Relaxed structures from a DFT study of Ti on B's site at the coherent twin boundary on (111) in BN (F-43m)

They can include metastable forms and reference structures, such as a clean host or a free molecule. Learned potentials proposed many of the starting structures, and made any amorphous part.

A guest at one site (B191N192Ti, charge +1), relaxed in r2SCAN:
384
Lattice="7.6573 -4.4209 0 0 8.8419 0 0 0 33.382" pbc="T T T"
N 6.38 -2.21 1.53
N 0.001 0 1.527
N 2.552 0 1.529
N 5.104 0 1.527
N 1.276 2.21 1.529
N 3.829 2.21 1.529
N 6.382 2.211 1.53
N -0.001 4.421 1.53
N 2.552 4.419 1.527
N 5.105 4.421 1.53
N 1.276 6.63 1.53
N 3.829 6.63 1.53
B 5.105 -2.948 2.041
B 1.276 -0.737 2.039
B 3.829 -0.737 2.039
B 6.378 -0.735 2.038
B 0 1.473 2.039
B 2.552 1.473 2.039
B 5.105 1.473 2.039
B 1.276 3.684 2.039
B 3.829 3.684 2.039
B 6.384 3.686 2.038
B 0 5.894 2.041
B 2.552 5.891 2.038
N 5.105 -2.948 3.617
N 3.828 -0.738 3.612
N 6.375 -0.734 3.609
N -0.001 1.475 3.612
N 2.552 1.473 3.615
N 5.105 1.475 3.612
N 1.275 3.684 3.612
N 3.83 3.684 3.612
N 6.387 3.687 3.609
N 0 5.894 3.617
N 2.552 5.887 3.609
N 1.277 8.104 3.612
B 6.383 -3.682 4.125
B 5.102 -1.473 4.125
B 7.646 -1.468 4.113
B 1.275 0.736 4.12
B 3.83 0.736 4.12
B 6.379 0.739 4.125
B 2.552 2.949 4.12
B 5.116 2.953 4.113
B 1.275 5.155 4.125
B 3.83 5.155 4.125
B 0.003 7.369 4.125
B 2.552 7.355 4.113
N 6.385 -3.679 5.704
N 5.099 -1.473 5.704
N 7.635 -1.461 5.674
N 1.274 0.735 5.704
N 3.831 0.735 5.704
N 6.378 0.742 5.704
N 2.552 2.949 5.704
N 5.127 2.96 5.674
N 1.274 5.152 5.704
N 3.831 5.152 5.704
N 2.552 7.342 5.674
N 0.006 7.369 5.704
B 6.368 -2.206 6.215
B 2.552 -0.045 6.172
B 5.106 -0.001 6.22
B 7.647 0.009 6.215
B 1.237 2.233 6.172
B 3.868 2.233 6.172
B 6.394 2.215 6.215
B 2.552 4.422 6.22
B 5.116 4.429 6.215
B 7.656 4.42 6.22
B 1.274 6.618 6.215
B 3.831 6.618 6.215
N 2.552 -0.222 7.717
N 1.084 2.321 7.717
N 4.021 2.321 7.717
N 6.346 -2.202 7.799
N 0.005 0.003 7.799
N 5.1 0.003 7.799
N 7.632 0.026 7.799
N 6.416 2.219 7.799
N 2.552 4.415 7.799
N 5.13 4.446 7.799
N 1.267 6.596 7.799
N 3.838 6.596 7.799
B 5.105 -2.948 8.329
B 7.591 -2.934 8.323
B 3.85 -0.801 8.323
B 6.371 -0.731 8.332
B 5.171 1.487 8.323
B 1.231 3.734 8.323
B 3.874 3.734 8.323
B 6.392 3.69 8.332
B 0 5.894 8.329
B 2.552 5.882 8.332
B 1.255 8.04 8.323
Ti 2.552 1.473 8.361
N 5.105 -2.948 9.913
N 7.655 -2.943 9.913
N 3.826 -0.741 9.913
N 6.377 -0.735 9.91
N 5.107 1.478 9.913
N 1.271 3.683 9.913
N 3.834 3.683 9.913
N 6.385 3.686 9.91
N 0 5.894 9.913
N 2.552 5.89 9.91
N 1.279 8.1 9.913
N 2.552 1.473 10.163
B 6.373 -2.206 10.448
B 5.107 -0.001 10.445
B 7.649 0.004 10.448
B 6.389 2.215 10.448
B 2.552 4.423 10.445
B 5.113 4.425 10.448
B 7.656 4.42 10.445
B 1.276 6.622 10.448
B 3.828 6.622 10.448
B 2.552 -0.041 10.51
B 1.241 2.23 10.51
B 3.864 2.23 10.51
N 6.378 -2.208 12.003
N 0.002 0.001 12
N 2.552 -0.024 12.039
N 5.103 0.001 12
N 7.653 0.001 12.003
N 1.256 2.222 12.039
N 3.849 2.222 12.039
N 6.384 2.213 12.003
N 2.552 4.419 12
N 5.109 4.422 12.003
N 1.277 6.627 12.003
N 3.828 6.627 12.003
B 6.381 -3.682 12.532
B 5.102 -1.475 12.532
B 7.645 -1.467 12.55
B 1.27 0.733 12.55
B 3.835 0.733 12.55
B 6.381 0.739 12.532
B 2.552 2.955 12.55
B 5.118 2.954 12.55
B 1.274 5.156 12.532
B 3.831 5.156 12.532
B 0.002 7.367 12.532
B 2.552 7.353 12.55
N 6.382 -3.683 14.085
N 5.103 -1.474 14.085
N 7.651 -1.47 14.094
N 1.274 0.735 14.093
N 3.831 0.735 14.093
N 6.38 0.738 14.085
N 2.552 2.949 14.093
N 5.112 2.951 14.094
N 1.276 5.156 14.085
N 3.829 5.156 14.085
N 0.002 7.368 14.085
N 2.552 7.36 14.094
B 5.105 -2.948 14.613
B 7.655 -2.946 14.618
B 3.829 -0.74 14.618
B 6.378 -0.735 14.617
B 2.552 1.473 14.618
B 5.108 1.475 14.618
B 1.274 3.685 14.618
B 3.831 3.685 14.618
B 6.384 3.686 14.617
B 0 5.894 14.613
B 2.552 5.89 14.617
B 1.276 8.102 14.618
N 5.105 -2.948 16.165
N 3.829 -0.738 16.168
N 6.379 -0.736 16.168
N -0.001 1.474 16.168
N 2.552 1.473 16.168
N 5.106 1.474 16.168
N 1.275 3.684 16.168
N 3.829 3.684 16.168
N 6.383 3.685 16.168
N 0 5.894 16.165
N 2.552 5.892 16.168
N 1.276 8.104 16.168
B 6.38 -2.21 16.693
B 0 0 16.694
B 2.552 -0.001 16.694
B 5.105 0 16.694
B 7.656 0 16.693
B 1.276 2.21 16.694
B 3.829 2.21 16.694
B 6.382 2.211 16.693
B 2.552 4.42 16.694
B 5.106 4.421 16.693
B 1.276 6.63 16.693
B 3.829 6.63 16.693
N 3.829 -2.211 18.246
N 6.381 -2.211 18.246
N 0 0 18.246
N 2.552 0 18.246
N 5.105 0 18.246
N 1.276 2.21 18.246
N 3.829 2.21 18.246
N 6.382 2.21 18.246
N 0 4.421 18.246
N 2.552 4.42 18.246
N 5.105 4.421 18.246
N 1.276 6.631 18.246
B 6.381 -3.684 18.77
B 2.552 -1.474 18.77
B 5.105 -1.474 18.77
B 1.276 0.737 18.771
B 3.829 0.737 18.771
B 6.381 0.737 18.77
B 0 2.947 18.77
B 2.552 2.947 18.771
B 5.105 2.947 18.77
B 1.276 5.157 18.77
B 3.829 5.157 18.77
B 0 7.368 18.77
N 6.381 -3.684 20.325
N 2.552 -1.474 20.325
N 5.105 -1.474 20.325
N 1.276 0.737 20.325
N 3.829 0.737 20.325
N 6.381 0.737 20.325
N 0 2.947 20.325
N 2.552 2.947 20.325
N 5.105 2.947 20.325
N 1.276 5.157 20.325
N 3.829 5.157 20.325
N 0 7.368 20.325
B 5.105 -2.948 20.848
B 1.276 -0.737 20.848
B 3.829 -0.737 20.848
B 6.381 -0.737 20.848
B 0 1.473 20.848
B 2.552 1.473 20.848
B 5.105 1.473 20.848
B 1.276 3.684 20.848
B 3.829 3.684 20.848
B 6.381 3.684 20.848
B 0 5.894 20.848
B 2.552 5.894 20.848
N 5.105 -2.948 22.404
N 1.276 -0.737 22.404
N 3.829 -0.737 22.404
N 6.381 -0.737 22.404
N 0 1.473 22.404
N 2.552 1.473 22.405
N 5.105 1.473 22.404
N 1.276 3.684 22.404
N 3.829 3.684 22.404
N 6.381 3.684 22.404
N 0 5.894 22.404
N 2.552 5.894 22.404
B 3.829 -2.211 22.925
B 6.381 -2.211 22.925
B 0 0 22.925
B 2.552 0 22.925
B 5.105 0 22.925
B 1.276 2.21 22.925
B 3.829 2.21 22.925
B 6.381 2.21 22.925
B 0 4.421 22.925
B 2.552 4.421 22.925
B 5.105 4.421 22.925
B 1.276 6.631 22.925
N 3.829 -2.211 24.484
N 6.381 -2.211 24.484
N 0 0 24.484
N 2.552 0 24.484
N 5.105 0 24.484
N 1.276 2.21 24.484
N 3.829 2.21 24.484
N 6.381 2.21 24.484
N 0 4.421 24.484
N 2.552 4.421 24.484
N 5.105 4.421 24.484
N 1.276 6.631 24.484
B 6.381 -3.684 25.007
B 2.552 -1.474 25.007
B 5.105 -1.474 25.007
B 1.276 0.737 25.007
B 3.829 0.737 25.007
B 6.381 0.737 25.007
B 0 2.947 25.007
B 2.552 2.947 25.007
B 5.105 2.947 25.007
B 1.276 5.157 25.007
B 3.829 5.157 25.007
B 0 7.368 25.007
N 6.381 -3.684 26.581
N 2.552 -1.474 26.581
N 5.105 -1.474 26.581
N 1.276 0.737 26.581
N 3.829 0.737 26.581
N 6.381 0.737 26.581
N 0 2.947 26.581
N 2.552 2.947 26.581
N 5.105 2.947 26.581
N 1.276 5.157 26.581
N 3.829 5.157 26.581
N 0 7.368 26.581
B 3.829 -2.211 27.101
B 6.381 -2.211 27.101
B 0 0 27.101
B 2.552 0 27.101
B 5.105 0 27.101
B 1.276 2.21 27.101
B 3.829 2.21 27.101
B 6.381 2.21 27.101
B 0 4.421 27.101
B 2.552 4.421 27.101
B 5.105 4.421 27.101
B 1.276 6.631 27.101
N 3.829 -2.211 28.664
N 6.381 -2.211 28.664
N 0 0 28.664
N 2.552 0 28.664
N 5.105 0 28.664
N 1.276 2.21 28.664
N 3.829 2.21 28.664
N 6.381 2.21 28.664
N 0 4.421 28.664
N 2.552 4.421 28.664
N 5.105 4.421 28.664
N 1.276 6.631 28.664
B 5.105 -2.948 29.18
B 1.276 -0.737 29.18
B 3.829 -0.737 29.18
B 6.381 -0.737 29.18
B 0 1.473 29.18
B 2.552 1.473 29.18
B 5.105 1.473 29.18
B 1.276 3.684 29.18
B 3.829 3.684 29.18
B 6.381 3.684 29.18
B 0 5.894 29.18
B 2.552 5.894 29.18
N 5.105 -2.948 30.746
N 1.276 -0.737 30.746
N 3.829 -0.737 30.746
N 6.381 -0.737 30.746
N 0 1.473 30.746
N 2.552 1.473 30.745
N 5.105 1.473 30.746
N 1.276 3.684 30.746
N 3.829 3.684 30.746
N 6.381 3.684 30.746
N 0 5.894 30.746
N 2.552 5.894 30.746
B 6.381 -3.684 31.26
B 2.552 -1.474 31.26
B 5.105 -1.474 31.26
B 1.276 0.737 31.259
B 3.829 0.737 31.259
B 6.381 0.737 31.26
B 0 2.947 31.26
B 2.552 2.947 31.259
B 5.105 2.947 31.26
B 1.276 5.157 31.26
B 3.829 5.157 31.26
B 0 7.368 31.26
N 6.381 -3.684 32.828
N 2.552 -1.474 32.828
N 5.105 -1.474 32.828
N 1.276 0.737 32.828
N 3.828 0.737 32.828
N 6.381 0.737 32.828
N 0 2.947 32.828
N 2.552 2.947 32.828
N 5.105 2.947 32.828
N 1.276 5.157 32.828
N 3.829 5.157 32.828
N 0 7.368 32.828
B 3.829 -2.211 33.34
B 6.381 -2.211 33.34
B 0.001 0 33.339
B 2.552 0 33.34
B 5.104 0 33.339
B 1.276 2.21 33.34
B 3.829 2.21 33.34
B 6.381 2.21 33.34
B 0 4.421 33.34
B 2.552 4.42 33.339
B 5.105 4.421 33.34
B 1.276 6.631 33.34

A guest at one site (B191N192Ti, charge +1), relaxed in r2SCAN:
384
Lattice="7.6573 -4.4209 0 0 8.8419 0 0 0 33.382" pbc="T T T"
N 3.829 -2.211 1.535
N 6.381 -2.211 1.535
N 0 0 1.535
N 2.552 0 1.535
N 5.105 0 1.534
N 1.276 2.21 1.535
N 3.828 2.21 1.535
N 6.381 2.211 1.535
N 0 4.421 1.535
N 2.552 4.421 1.534
N 5.105 4.421 1.535
N 1.276 6.632 1.535
B 5.106 -2.948 2.047
B 1.276 -0.737 2.047
B 3.829 -0.737 2.046
B 6.381 -0.737 2.046
B 0 1.473 2.047
B 2.552 1.473 2.047
B 5.105 1.474 2.046
B 1.276 3.684 2.046
B 3.829 3.684 2.046
B 6.381 3.684 2.047
B 0 5.895 2.047
B 2.552 5.894 2.046
N 5.106 -2.948 3.62
N 1.276 -0.737 3.621
N 3.828 -0.737 3.617
N 6.381 -0.737 3.617
N 0 1.473 3.621
N 2.551 1.473 3.62
N 5.105 1.474 3.617
N 1.276 3.684 3.617
N 3.829 3.684 3.617
N 6.381 3.684 3.621
N 0 5.896 3.62
N 2.552 5.895 3.617
B 6.382 -3.685 4.131
B 2.553 -1.474 4.129
B 5.104 -1.473 4.128
B 1.275 0.736 4.131
B 3.829 0.737 4.128
B 6.381 0.736 4.128
B 0 2.948 4.129
B 2.553 2.948 4.128
B 5.104 2.947 4.129
B 1.276 5.157 4.128
B 3.828 5.158 4.128
B 0 7.37 4.131
N 6.383 -3.685 5.713
N 2.554 -1.475 5.702
N 5.103 -1.473 5.7
N 1.275 0.736 5.713
N 3.83 0.738 5.7
N 6.381 0.735 5.7
N 0 2.949 5.702
N 2.554 2.948 5.7
N 5.103 2.946 5.702
N 1.276 5.156 5.7
N 3.827 5.159 5.7
N 0 7.37 5.713
B 3.829 -2.211 6.214
B 6.377 -2.204 6.209
B 0 0 6.221
B 2.56 0 6.209
B 5.105 0 6.211
B 1.281 2.217 6.209
B 3.828 2.21 6.214
B 6.378 2.203 6.209
B 0 4.421 6.214
B 2.552 4.421 6.211
B 5.097 4.421 6.209
B 1.28 6.624 6.209
N 3.832 -2.213 7.792
N 6.372 -2.196 7.776
N 2.57 0 7.776
N 5.105 0 7.786
N 1.285 2.225 7.776
N 3.825 2.208 7.792
N 6.373 2.195 7.776
N 0 4.425 7.792
N 2.552 4.421 7.786
N 5.088 4.421 7.776
N 1.284 6.616 7.776
N 0 0 7.856
B 5.104 -2.947 8.306
B 1.341 -0.774 8.277
B 3.846 -0.74 8.311
B 6.376 -0.72 8.311
B 0 1.548 8.277
B 2.553 1.474 8.306
B 5.093 1.461 8.311
B 6.316 3.647 8.277
B 1.282 3.701 8.311
B 3.812 3.68 8.311
B 0 5.893 8.306
B 2.564 5.882 8.311
N 1.502 -0.867 9.82
N 0 1.734 9.821
N 6.155 3.554 9.82
N 5.113 -2.952 9.896
N 3.871 -0.745 9.904
N 6.367 -0.696 9.904
N 5.076 1.441 9.904
N 2.544 1.469 9.896
N 1.29 3.725 9.904
N 3.786 3.676 9.904
N 0 5.904 9.896
N 2.581 5.862 9.904
Ti 0 0 10.34
B 3.84 -2.217 10.433
B 6.354 -2.14 10.43
B 2.627 -0.012 10.43
B 5.105 0 10.437
B 3.817 2.204 10.433
B 6.334 2.152 10.43
B 1.303 2.281 10.43
B 0 4.434 10.433
B 2.552 4.421 10.437
B 5.03 4.409 10.43
B 1.324 6.573 10.43
N 3.831 -2.212 11.995
N 6.38 -2.204 11.996
N 2.558 -0.003 11.996
N 5.105 0 12.002
N 1.277 2.217 11.996
N 3.826 2.209 11.995
N 6.376 2.207 11.996
N 0 4.424 11.995
N 2.552 4.421 12.002
N 5.099 4.418 11.996
N 1.281 6.628 11.996
N 0 0 12.182
B 2.558 -1.477 12.529
B 5.1 -1.469 12.532
B 3.835 0.738 12.532
B 6.379 0.731 12.532
B 5.099 2.944 12.529
B 0 2.954 12.529
B 2.557 2.952 12.532
B 1.278 5.152 12.532
B 3.823 5.159 12.532
B 6.356 -3.67 12.57
B 1.301 0.751 12.57
B 0 7.34 12.57
N 6.366 -3.675 14.107
N 2.553 -1.474 14.082
N 5.102 -1.473 14.085
N 1.292 0.746 14.107
N 3.831 0.738 14.085
N 6.381 0.734 14.085
N 0 2.948 14.082
N 2.555 2.948 14.085
N 5.105 2.947 14.082
N 1.276 5.155 14.085
N 3.827 5.159 14.085
N 0 7.35 14.107
B 5.096 -2.942 14.626
B 1.281 -0.74 14.623
B 3.829 -0.735 14.614
B 6.38 -0.738 14.614
B 0 1.48 14.623
B 2.561 1.479 14.626
B 5.106 1.473 14.614
B 1.278 3.683 14.614
B 3.828 3.686 14.614
B 6.376 3.681 14.623
B 0 5.884 14.626
B 2.551 5.894 14.614
N 5.1 -2.945 16.173
N 1.277 -0.738 16.17
N 3.828 -0.736 16.166
N 6.381 -0.738 16.166
N 0 1.475 16.17
N 2.557 1.476 16.173
N 5.106 1.474 16.166
N 1.277 3.683 16.166
N 3.829 3.685 16.166
N 6.38 3.683 16.17
N 0 5.889 16.173
N 2.551 5.895 16.166
B 3.826 -2.209 16.697
B 6.379 -2.209 16.697
B 0 0 16.696
B 2.554 0.001 16.697
B 5.105 0 16.694
B 1.278 2.212 16.697
B 3.831 2.212 16.697
B 6.381 2.208 16.697
B 0 4.418 16.697
B 2.552 4.421 16.694
B 5.103 4.422 16.697
B 1.276 6.629 16.697
N 3.827 -2.21 18.248
N 6.381 -2.21 18.248
N 0 0 18.247
N 2.553 0 18.248
N 5.105 0 18.247
N 1.277 2.211 18.248
N 3.83 2.211 18.248
N 6.381 2.21 18.248
N 0 4.419 18.248
N 2.552 4.421 18.247
N 5.104 4.421 18.248
N 1.276 6.631 18.248
B 6.381 -3.684 18.774
B 2.552 -1.474 18.775
B 5.104 -1.473 18.774
B 1.276 0.737 18.774
B 3.829 0.737 18.774
B 6.381 0.736 18.774
B 0 2.947 18.775
B 2.553 2.948 18.774
B 5.105 2.947 18.775
B 1.276 5.157 18.774
B 3.828 5.158 18.774
B 0 7.368 18.774
N 6.381 -3.684 20.327
N 2.552 -1.474 20.328
N 5.105 -1.474 20.327
N 1.276 0.737 20.327
N 3.829 0.737 20.327
N 6.381 0.737 20.327
N 0 2.947 20.328
N 2.553 2.947 20.327
N 5.105 2.947 20.328
N 1.276 5.157 20.327
N 3.828 5.158 20.327
N 0 7.368 20.327
B 5.105 -2.947 20.852
B 1.276 -0.737 20.852
B 3.829 -0.737 20.852
B 6.381 -0.737 20.852
B 0 1.474 20.852
B 2.552 1.474 20.852
B 5.105 1.474 20.852
B 1.276 3.684 20.852
B 3.829 3.684 20.852
B 6.381 3.684 20.852
B 0 5.894 20.852
B 2.552 5.895 20.852
N 5.105 -2.947 22.407
N 1.276 -0.737 22.408
N 3.829 -0.737 22.408
N 6.381 -0.737 22.408
N 0 1.474 22.408
N 2.552 1.474 22.407
N 5.105 1.474 22.408
N 1.276 3.684 22.408
N 3.829 3.684 22.408
N 6.381 3.684 22.408
N 0 5.894 22.407
N 2.552 5.895 22.408
B 3.829 -2.211 22.93
B 6.381 -2.211 22.93
B 0 0 22.93
B 2.552 0 22.93
B 5.105 0 22.93
B 1.276 2.21 22.93
B 3.829 2.21 22.93
B 6.381 2.21 22.93
B 0 4.421 22.93
B 2.552 4.421 22.93
B 5.105 4.421 22.93
B 1.276 6.631 22.93
N 3.829 -2.211 24.487
N 6.381 -2.211 24.487
N 0 0 24.487
N 2.552 0 24.487
N 5.105 0 24.487
N 1.276 2.21 24.487
N 3.829 2.21 24.487
N 6.381 2.21 24.487
N 0 4.421 24.487
N 2.552 4.421 24.487
N 5.105 4.421 24.487
N 1.276 6.631 24.487
B 6.381 -3.684 25.013
B 2.552 -1.474 25.013
B 5.105 -1.474 25.013
B 1.276 0.737 25.013
B 3.829 0.737 25.013
B 6.381 0.737 25.013
B 0 2.947 25.013
B 2.552 2.947 25.013
B 5.105 2.947 25.013
B 1.276 5.158 25.013
B 3.829 5.158 25.013
B 0 7.368 25.013
N 6.381 -3.684 26.585
N 2.552 -1.474 26.585
N 5.105 -1.474 26.585
N 1.276 0.737 26.585
N 3.829 0.737 26.585
N 6.381 0.737 26.585
N 0 2.947 26.585
N 2.552 2.947 26.585
N 5.105 2.947 26.585
N 1.276 5.158 26.585
N 3.829 5.158 26.585
N 0 7.368 26.585
B 3.829 -2.211 27.107
B 6.381 -2.211 27.107
B 0 0 27.107
B 2.552 0 27.107
B 5.105 0 27.107
B 1.276 2.21 27.107
B 3.829 2.21 27.107
B 6.381 2.21 27.107
B 0 4.421 27.107
B 2.552 4.421 27.107
B 5.105 4.421 27.107
B 1.276 6.631 27.107
N 3.829 -2.211 28.669
N 6.381 -2.211 28.669
N 0 0 28.669
N 2.552 0 28.669
N 5.105 0 28.669
N 1.276 2.21 28.669
N 3.829 2.21 28.669
N 6.381 2.21 28.669
N 0 4.421 28.669
N 2.552 4.421 28.669
N 5.105 4.421 28.669
N 1.276 6.631 28.669
B 5.105 -2.947 29.186
B 1.276 -0.737 29.186
B 3.829 -0.737 29.186
B 6.381 -0.737 29.186
B 0 1.474 29.186
B 2.552 1.474 29.186
B 5.105 1.474 29.186
B 1.276 3.684 29.186
B 3.829 3.684 29.186
B 6.381 3.684 29.186
B 0 5.895 29.186
B 2.552 5.895 29.186
N 5.105 -2.947 30.751
N 1.276 -0.737 30.751
N 3.829 -0.737 30.751
N 6.381 -0.737 30.751
N 0 1.474 30.751
N 2.552 1.474 30.751
N 5.105 1.474 30.751
N 1.276 3.684 30.751
N 3.829 3.684 30.751
N 6.381 3.684 30.751
N 0 5.895 30.751
N 2.552 5.894 30.751
B 6.381 -3.684 31.266
B 2.552 -1.474 31.266
B 5.105 -1.474 31.266
B 1.276 0.737 31.266
B 3.829 0.737 31.266
B 6.381 0.737 31.266
B 0 2.947 31.266
B 2.552 2.947 31.266
B 5.105 2.947 31.266
B 1.276 5.158 31.266
B 3.829 5.158 31.266
B 0 7.368 31.266
N 6.381 -3.684 32.833
N 2.552 -1.474 32.834
N 5.105 -1.474 32.833
N 1.276 0.737 32.833
N 3.828 0.737 32.833
N 6.381 0.737 32.833
N 0 2.947 32.834
N 2.552 2.947 32.833
N 5.105 2.947 32.834
N 1.276 5.158 32.833
N 3.829 5.158 32.833
N 0 7.368 32.833
B 3.829 -2.211 33.347
B 6.381 -2.211 33.347
B 0 0 33.347
B 2.552 0 33.347
B 5.105 0 33.347
B 1.276 2.21 33.347
B 3.828 2.21 33.347
B 6.381 2.211 33.347
B 0 4.421 33.347
B 2.552 4.421 33.347
B 5.105 4.421 33.347
B 1.276 6.631 33.347
